Relaxed structures from a DFT study of gaseous LaH(vinyl)2; name: hydridodivinyllanthanum

They can include metastable forms and fragments. An ion may have rearranged or come apart. Learned potentials proposed many of the starting structures.

The neutral form of LaH(vinyl)2 (4 C, 7 H and 1 La atoms, singlet), relaxed in ωB97X-D3(BJ):
12
pbc="F F F"
La 0.827 0.442 0.911
H 2.008 1.505 -0.539
C -1.415 1.706 -0.124
C -1.433 1.356 1.166
H -2.243 2.105 -0.708
H -0.497 1.647 -0.753
H -2.382 1.484 1.685
C 1.076 -1.82 -0.676
C 0.938 -1.992 0.641
H 1.074 -2.593 -1.444
H 1.241 -0.82 -1.141
H 0.806 -3.019 0.98

The cation of LaH(vinyl)2 (4 C, 7 H and 1 La atoms, charge +1, doublet), relaxed in ωB97X-D3(BJ):
12
pbc="F F F"
La 1.456 0.857 0.899
H 2.177 1.661 -0.846
C -0.944 1.227 -0.09
C -1.09 0.018 0.582
H -1.604 2.057 0.129
H -0.415 1.289 -1.044
H -1.806 -0.028 1.397
C 0.772 -1.244 -0.514
C -0.287 -1.14 0.382
H 1.332 -2.167 -0.593
H 0.87 -0.562 -1.362
H -0.462 -1.969 1.062

The anion of LaH(vinyl)2 (4 C, 7 H and 1 La atoms, charge -1, doublet), relaxed in ωB97X-D3(BJ):
12
pbc="F F F"
La -0.674 -0.457 1.149
H -0.684 1.682 1.729
C -1.821 0.565 -1.273
C -1.839 -0.753 -1.044
H -2.187 1.076 -2.168
H -1.424 1.292 -0.535
H -2.268 -1.364 -1.842
C 2.139 0.012 0.83
C 1.677 -1.244 0.818
H 1.481 0.886 1.013
H 3.175 0.325 0.681
H 2.426 -2.02 0.639

The neutral form of La(vinyl)2 (4 C, 6 H and 1 La atoms, doublet), relaxed in ωB97X-D3(BJ):
11
pbc="F F F"
La 0.307 -0.342 1.192
C -1.595 -1.639 -0.356
C -1.968 -1.104 0.811
H -2.21 -2.225 -1.038
H -0.575 -1.513 -0.778
H -3.003 -1.269 1.107
C 1.922 1.769 0.189
C 1.323 0.909 -0.636
H 2.503 2.65 -0.083
H 1.871 1.663 1.294
H 1.425 1.101 -1.703

The cation of La(vinyl)2 (4 C, 6 H and 1 La atoms, charge +1, singlet), relaxed in ωB97X-D3(BJ):
11
pbc="F F F"
La 1.222 -0.798 0.563
C -1.343 -0.778 1.439
C -0.514 0.196 1.808
H -1.057 -1.572 0.706
H -2.376 -0.925 1.745
H -0.874 0.962 2.488
C 1.134 0.914 -1.535
C 0.752 -0.35 -1.702
H 1.415 1.334 -0.537
H 1.195 1.697 -2.285
H 0.447 -0.68 -2.69

The anion of La(vinyl)2 (4 C, 6 H and 1 La atoms, charge -1, singlet), relaxed in ωB97X-D3(BJ):
11
pbc="F F F"
La 0.061 -0.039 1.343
C -1.616 -1.644 -0.377
C -2.055 -1.241 0.824
H -2.145 -2.299 -1.075
H -0.644 -1.322 -0.792
H -3.041 -1.616 1.108
C 2.051 1.772 0.159
C 1.229 1.02 -0.581
H 2.791 2.486 -0.21
H 2.046 1.735 1.264
H 1.322 1.148 -1.663

The neutral form of LaH(vinyl) (2 C, 4 H and 1 La atoms, doublet), relaxed in ωB97X-D3(BJ):
7
pbc="F F F"
La -0.916 1.29 -1.178
H 0.165 2.75 -0.085
C 0.178 -0.527 0.568
C -0.117 -0.923 -0.675
H 0.099 0.531 0.9
H 0.56 -1.146 1.379
H 0.031 -1.976 -0.908

The cation of LaH(vinyl) (2 C, 4 H and 1 La atoms, charge +1, singlet), relaxed in ωB97X-D3(BJ):
7
pbc="F F F"
La 1.661 -0.126 0.94
H 2.422 -0.625 -0.889
C -0.738 -0.206 -0.227
C -0.457 0.792 0.614
H -1.683 -0.402 -0.726
H 0.019 -0.957 -0.562
H -1.224 1.524 0.849

The anion of LaH(vinyl) (2 C, 4 H and 1 La atoms, charge -1, singlet), relaxed in ωB97X-D3(BJ):
7
pbc="F F F"
La -0.757 1.416 -1.266
H 0.17 2.8 0.145
C 0.177 -0.568 0.542
C -0.171 -0.914 -0.703
H 0.173 0.484 0.89
H 0.516 -1.24 1.334
H -0.107 -1.978 -0.942
